Relaxed crystal structures

CuAlTeSe (I212121), relaxed in HSE06+D3:
{"group": "I2_12_12_1", "cell": {"a": 5.78, "b": 5.761, "c": 11.326}, "sites": [["Cu", "4c", 0, 0.25, 0.3625], ["Al", "4c", 0, 0.25, 0.8662], ["Se", "4a", 0.258, 0, 0.25], ["Te", "4b", 0.25, 0.5078, 0]]}

Tl3TaTe2Se2 (Fmm2), relaxed in HSE06+D3:
{"group": "Fmm2", "cell": {"a": 10.704, "b": 11.795, "c": 8.28}, "sites": [["Ta", "4a", 0, 0, 0], ["Tl", "4a", 0, 0, 0.4906], ["Tl", "8b", 0.25, 0.25, 0.0644], ["Se", "8d", 0.1796, 0, 0.1673], ["Te", "8c", 0, 0.1886, 0.8324]]}

Be2TeSe (P-4m2), relaxed in HSE06+D3:
{"group": "P-4m2", "cell": {"a": 3.761, "c": 5.304}, "sites": [["Be", "2g", 0, 0.5, 0.2289], ["Se", "1a", 0, 0, 0], ["Te", "1c", 0.5, 0.5, 0.5]]}

B2TeSe (P-3m1), relaxed in HSE06+D3:
{"group": "P-3m1", "cell": {"a": 3.386, "c": 14.333}, "sites": [["Se", "2d", "1/3", "2/3", 0.1187], ["B", "2c", 0, 0, 0.1798], ["B", "2c", 0, 0, 0.2964], ["Te", "2d", "1/3", "2/3", 0.6312]]}

Al2TeSe (P-3m1), relaxed in HSE06+D3:
{"group": "P-3m1", "cell": {"a": 3.884, "c": 16.415}, "sites": [["Se", "2d", "1/3", "2/3", 0.0962], ["Al", "2c", 0, 0, 0.1606], ["Al", "2c", 0, 0, 0.3149], ["Te", "2d", "1/3", "2/3", 0.6037]]}

WTeSe (P-3m1), relaxed in HSE06+D3:
{"group": "P-3m1", "cell": {"a": 3.338, "c": 13.007}, "sites": [["W", "2d", "1/3", "2/3", 0.2362], ["Se", "2d", "1/3", "2/3", 0.8882], ["Te", "2d", "1/3", "2/3", 0.6206]]}

B4TeSe3 (Pm), relaxed in HSE06+D3:
{"group": "Pm", "cell": {"a": 5.72, "b": 3.306, "c": 7.048, "beta": 89.69}, "sites": [["Se", "1a", 0, 0, 0.253], ["B", "1a", 0.3303, 0, 0.3833], ["B", "1a", 0.3207, 0, 0.6205], ["Te", "1a", 0.6647, 0, 0.7703], ["Se", "1b", 0.4984, 0.5, 0.2589], ["B", "1b", 0.833, 0.5, 0.3811], ["B", "1b", 0.8405, 0.5, 0.6183], ["Se", "1b", 0.1604, 0.5, 0.7446]]}

Cu3TaTe2Se2 (P3m1), relaxed in HSE06+D3:
{"group": "P3m1", "cell": {"a": 3.605, "c": 14.1}, "sites": [["Ta", "1a", 0, 0, 0], ["Se", "1b", "1/3", "2/3", 0.1123], ["Se", "1b", "1/3", "2/3", 0.8901], ["Cu", "1b", "1/3", "2/3", 0.2751], ["Te", "1c", "2/3", "1/3", 0.3856], ["Cu", "1a", 0, 0, 0.4947], ["Cu", "1c", "2/3", "1/3", 0.5828], ["Te", "1a", 0, 0, 0.6826]]}
